Relaxed crystal structures

Ac4SbTe7 (P-4m2), relaxed in r2SCAN+rVV10:
{"group": "P-4m2", "cell": {"a": 4.616, "c": 19.27}, "sites": [["Ac", "2g", 0, 0.5, 0.1386], ["Ac", "2g", 0, 0.5, 0.6371], ["Sb", "1a", 0, 0, 0], ["Te", "1b", 0.5, 0.5, 0], ["Te", "1c", 0.5, 0.5, 0.5], ["Te", "1d", 0, 0, 0.5], ["Te", "2g", 0, 0.5, 0.3175], ["Te", "2g", 0, 0.5, 0.8143]]}

Lu6SbTe5 (P-3m1), relaxed in r2SCAN+rVV10:
{"group": "P-3m1", "cell": {"a": 4.246, "c": 20.774}, "sites": [["Sb", "1a", 0, 0, 0], ["Lu", "2d", "1/3", "2/3", 0.0796], ["Te", "2d", "1/3", "2/3", 0.8323], ["Lu", "2c", 0, 0, 0.2526], ["Te", "2d", "1/3", "2/3", 0.3343], ["Lu", "2d", "1/3", "2/3", 0.5835], ["Te", "1b", 0, 0, 0.5]]}

Li3SbTe8 (I4/mmm), relaxed in r2SCAN+rVV10:
{"group": "I4/mmm", "cell": {"a": 6.049, "c": 18.531}, "sites": [["Li", "2a", 0, 0, 0], ["Li", "4e", 0, 0, 0.3342], ["Sb", "2b", 0, 0, 0.5], ["Te", "4e", 0, 0, 0.166], ["Te", "4c", 0, 0.5, 0], ["Te", "8g", 0, 0.5, 0.3321]]}

Li2SbTe9 (P-3m1), relaxed in r2SCAN+rVV10:
{"group": "P-3m1", "cell": {"a": 8.716, "c": 5.436}, "sites": [["Sb", "1a", 0, 0, 0], ["Li", "2d", "1/3", "2/3", 0.701], ["Te", "3e", 0.5, 0, 0], ["Te", "6i", 0.1712, 0.8288, 0.3276]]}

K4SbTe7 (P-4m2), relaxed in r2SCAN+rVV10:
{"group": "P-4m2", "cell": {"a": 4.463, "c": 22.433}, "sites": [["K", "2g", 0, 0.5, 0.1288], ["K", "2g", 0, 0.5, 0.6241], ["Sb", "1a", 0, 0, 0], ["Te", "1b", 0.5, 0.5, 0], ["Te", "1c", 0.5, 0.5, 0.5], ["Te", "1d", 0, 0, 0.5], ["Te", "2e", 0, 0, 0.2519], ["Te", "2f", 0.5, 0.5, 0.2519]]}

KAc2SbTe5 (Pmm2), relaxed in r2SCAN+rVV10:
{"group": "Pmm2", "cell": {"a": 4.564, "b": 4.537, "c": 15.341}, "sites": [["Sb", "1a", 0, 0, 0], ["Te", "1d", 0.5, 0.5, 0.0032], ["Ac", "1b", 0, 0.5, 0.1792], ["Te", "1c", 0.5, 0, 0.24], ["Te", "1b", 0, 0.5, 0.4043], ["Ac", "1c", 0.5, 0, 0.464], ["Te", "1a", 0, 0, 0.6381], ["Te", "1d", 0.5, 0.5, 0.6387], ["K", "1b", 0, 0.5, 0.8194]]}

K2SbTe3 (P4/nmm), relaxed in r2SCAN+rVV10:
{"group": "P4/nmm", "origin": 1, "cell": {"a": 4.439, "c": 22.594}, "sites": [["K", "2c", 0, 0.5, 0.1303], ["K", "2c", 0, 0.5, 0.6234], ["Sb", "2a", 0, 0, 0], ["Te", "2b", 0, 0, 0.5], ["Te", "4f", 0, 0, 0.2533]]}
